Relaxed crystal structures

Li4TaNb3O12 (R3), relaxed in r2SCAN:
{"group": "R3", "cell": {"a": 5.137, "c": 27.725}, "sites": [["Li", "3a", 0, 0, 0], ["Li", "3a", 0, 0, 0.248], ["Li", "3a", 0, 0, 0.4984], ["Li", "3a", 0, 0, 0.7486], ["Ta", "3a", 0, 0, 0.3573], ["Nb", "3a", 0, 0, 0.1076], ["Nb", "3a", 0, 0, 0.6077], ["Nb", "3a", 0, 0, 0.8577], ["O", "9b", 0.0099, 0.3783, 0.4732], ["O", "9b", 0.0105, 0.6318, 0.723], ["O", "9b", 0.0101, 0.6316, 0.2232], ["O", "9b", 0.0108, 0.3799, 0.9732]]}

Li2O2 (R3m), relaxed in r2SCAN:
{"group": "R3m", "cell": {"a": 3.207, "c": 12.276}, "sites": [["Li", "3a", 0, 0, 0], ["Li", "3a", 0, 0, 0.515], ["O", "3a", 0, 0, 0.151], ["O", "3a", 0, 0, 0.2735]]}

Li2O2 (C2/m), relaxed in r2SCAN:
{"group": "C2/m", "cell": {"a": 5.631, "b": 3.473, "c": 3.885, "beta": 112.48}, "sites": [["Li", "4i", 0.2167, 0, 0.251], ["O", "4i", 0.1133, 0, 0.6837]]}

Li2O2 (P42/mnm), relaxed in r2SCAN:
{"group": "P4_2/mnm", "cell": {"a": 4.729, "c": 3.437}, "sites": [["Li", "4f", 0.2635, 0.2635, 0], ["O", "4g", 0.1129, 0.8871, 0]]}

Li2O2 (Pnnm), relaxed in r2SCAN:
{"group": "Pnnm", "cell": {"a": 5.203, "b": 3.934, "c": 3.47}, "sites": [["Li", "4g", 0.219, 0.356, 0], ["O", "4g", 0.1114, 0.8772, 0]]}

Li2O2 (P21/c), relaxed in r2SCAN:
{"group": "P2_1/n", "cell": {"a": 5.203, "b": 3.91, "c": 3.475, "beta": 92.66}, "sites": [["Li", "4e", 0.2199, 0.3591, 0.0092], ["O", "4e", 0.1104, 0.8777, -0.0222]]}

Li2O2 (Pbca), relaxed in r2SCAN:
{"group": "Pbca", "cell": {"a": 5.147, "b": 5.106, "c": 5.242}, "sites": [["Li", "8c", 0.3467, 0.2948, 0.2506], ["O", "8c", 0.0928, 0.1114, 0.0217]]}

Li2O2 (Pbca), relaxed in r2SCAN:
{"group": "Pbca", "cell": {"a": 6.233, "b": 5.716, "c": 3.925}, "sites": [["Li", "8c", 0.3649, 0.3837, 0.3659], ["O", "8c", 0.9119, 0.0405, 0.1176]]}
